Relaxed structures: In0.25Ga0.75As0.6875Sb0.3125/AlAs0.125Sb0.875 on InP(001)

Each layer is strained to the substrate's lattice, and an alloy is one quasirandom cell.

A superlattice of the two layers (Al24As22Ga19In5Sb26), relaxed in r2SCAN:
96
Lattice="8.3226 0 0 0 8.3226 0 0 0 36.6681" pbc="T T T"
Ga 4.222 4.064 0.643
Ga 4.171 0.073 0.765
Ga 8.231 4.147 0.764
In 8.304 0.005 0.89
Sb 2.109 4.135 2.203
As 6.187 4.137 2.189
As 2.21 0.027 2.269
As 6.101 0.016 2.315
Ga 6.162 6.223 3.649
Ga 2.133 1.994 3.724
Ga 6.18 2.093 3.676
Ga 2.145 6.33 3.66
As 0.014 6.271 4.934
As 8.322 2.043 4.971
As 4.127 6.252 5.138
As 4.151 2.064 5.173
In 0.126 4.159 6.502
Ga 4.071 4.171 6.505
In 0.019 8.314 6.602
Ga 4.151 8.304 6.592
Sb 6.151 4.227 8.042
As 6.136 8.258 8.036
As 2.199 0.013 8.143
As 2.217 4.14 8.119
Ga 2.151 6.225 9.501
Ga 6.182 6.35 9.538
In 6.108 1.98 9.649
Ga 2.236 2.091 9.596
Sb 8.32 6.206 11.02
Sb 0.099 2.131 11.127
Sb 4.167 6.273 11.191
As 4.077 2.045 11.29
Ga 4.236 4.091 12.679
Ga 8.216 4.192 12.699
Ga 4.117 0.062 12.791
In 0.039 8.298 12.828
As 6.142 0.016 14.238
Sb 2.07 4.18 14.177
As 6.225 4.153 14.191
As 2.179 0.001 14.324
Ga 6.228 2.07 15.632
Ga 6.21 6.263 15.624
Ga 2.089 2.033 15.693
Ga 2.106 6.305 15.717
As 8.317 2.05 17.04
As 4.163 2.073 17.063
As 4.17 6.263 17.086
As 8.311 6.282 17.059
Al 8.319 4.147 18.379
Al 4.163 4.162 18.394
Al 0.069 0.026 18.498
Al 4.095 0.013 18.479
As 2.097 0.034 19.967
Sb 6.229 0.03 20.028
Sb 2.084 4.147 19.988
Sb 6.236 4.133 20.002
Al 2.083 6.359 21.441
Al 2.167 1.986 21.541
Al 6.243 6.237 21.565
Al 6.136 2.084 21.667
Sb 0.022 2.069 23.119
As 4.122 2.065 23.109
Sb 0.034 6.259 23.115
Sb 4.129 6.253 23.113
Al 4.154 0.101 24.63
Al 4.138 4.056 24.615
Al -0.001 0.002 24.735
Al 0.017 4.162 24.717
Sb 2.103 0.014 26.296
Sb 6.212 0.015 26.291
Sb 2.106 4.147 26.3
Sb 6.214 4.147 26.296
Al 2.078 2.079 27.916
Al 6.243 2.063 27.938
Al 2.093 6.243 27.898
Al 6.226 6.261 27.919
Sb 4.143 2.048 29.533
Sb 0.018 2.058 29.543
Sb 0.016 6.264 29.544
Sb 4.142 6.276 29.537
Al 0.002 4.147 31.135
Al 4.157 4.161 31.081
Al 0.119 0.017 31.221
Al 4.048 0.002 31.206
Sb 6.233 0.024 32.693
Sb 2.112 4.14 32.723
Sb 6.208 4.128 32.713
As 2.098 0.028 32.751
Al 2.098 6.333 34.205
Al 2.194 1.998 34.308
Al 6.23 6.25 34.257
Al 6.113 2.059 34.362
Sb 8.315 2.119 35.796
Sb 0.005 6.194 35.81
As 4.155 2.029 35.866
Sb 4.16 6.273 35.86
